Relaxed crystal structures

Yb3Al2Si3O12 (Ia-3d), relaxed in r2SCAN:
{"group": "Ia-3d", "cell": {"a": 11.912}, "sites": [["Yb", "24c", 0.125, 0, 0.25], ["Al", "16a", 0, 0, 0], ["Si", "24d", 0.375, 0, 0.25], ["O", "96h", 0.0395, 0.0444, 0.6506]]}

Eu3Al2Si3O12 (Ia-3d), relaxed in r2SCAN:
{"group": "Ia-3d", "cell": {"a": 12.141}, "sites": [["Eu", "24c", 0.125, 0, 0.25], ["Al", "16a", 0, 0, 0], ["Si", "24d", 0.375, 0, 0.25], ["O", "96h", 0.0424, 0.0408, 0.6498]]}

Fe3Al2Si3O12 (Ia-3d), relaxed in r2SCAN:
{"group": "Ia-3d", "cell": {"a": 11.516}, "sites": [["Fe", "24c", 0.125, 0, 0.25], ["Al", "16a", 0, 0, 0], ["Si", "24d", 0.375, 0, 0.25], ["O", "96h", 0.0341, 0.0491, 0.6527]]}

Fe3Al2Si3O12 (Ia-3d), relaxed in HSE06:
{"group": "Ia-3d", "cell": {"a": 11.528}, "sites": [["Fe", "24c", 0.125, 0, 0.25], ["Al", "16a", 0, 0, 0], ["Si", "24d", 0.375, 0, 0.25], ["O", "96h", 0.034, 0.0485, 0.6528]]}

Lu3Al3V2O12 (Ia-3d), relaxed in r2SCAN:
{"group": "Ia-3d", "cell": {"a": 12.073}, "sites": [["Lu", "24c", 0.125, 0, 0.25], ["V", "16a", 0, 0, 0], ["Al", "24d", 0.375, 0, 0.25], ["O", "96h", 0.0302, 0.0566, 0.6544]]}

Lu3Al3Ti2O12 (Ia-3d), relaxed in r2SCAN:
{"group": "Ia-3d", "cell": {"a": 12.133}, "sites": [["Lu", "24c", 0.125, 0, 0.25], ["Ti", "16a", 0, 0, 0], ["Al", "24d", 0.375, 0, 0.25], ["O", "96h", 0.0304, 0.0577, 0.6558]]}

Y3Al3Ti2O12 (Ia-3d), relaxed in r2SCAN:
{"group": "Ia-3d", "cell": {"a": 12.249}, "sites": [["Y", "24c", 0.125, 0, 0.25], ["Ti", "16a", 0, 0, 0], ["Al", "24d", 0.375, 0, 0.25], ["O", "96h", 0.0313, 0.0558, 0.6551]]}

Sm3Al3V2O12 (Ia-3d), relaxed in r2SCAN:
{"group": "Ia-3d", "cell": {"a": 12.337}, "sites": [["Sm", "24c", 0.125, 0, 0.25], ["V", "16a", 0, 0, 0], ["Al", "24d", 0.375, 0, 0.25], ["O", "96h", 0.0329, 0.0526, 0.6528]]}

Pr3Al3V2O12 (Ia-3d), relaxed in r2SCAN:
{"group": "Ia-3d", "cell": {"a": 12.502}, "sites": [["Pr", "24c", 0.125, 0, 0.25], ["V", "16a", 0, 0, 0], ["Al", "24d", 0.375, 0, 0.25], ["O", "96h", 0.0347, 0.0502, 0.6518]]}

Pr3Al3V2O12 (Ia-3d), relaxed in HSE06:
{"group": "Ia-3d", "cell": {"a": 12.484}, "sites": [["Pr", "24c", 0.125, 0, 0.25], ["V", "16a", 0, 0, 0], ["Al", "24d", 0.375, 0, 0.25], ["O", "96h", 0.0343, 0.0499, 0.6518]]}
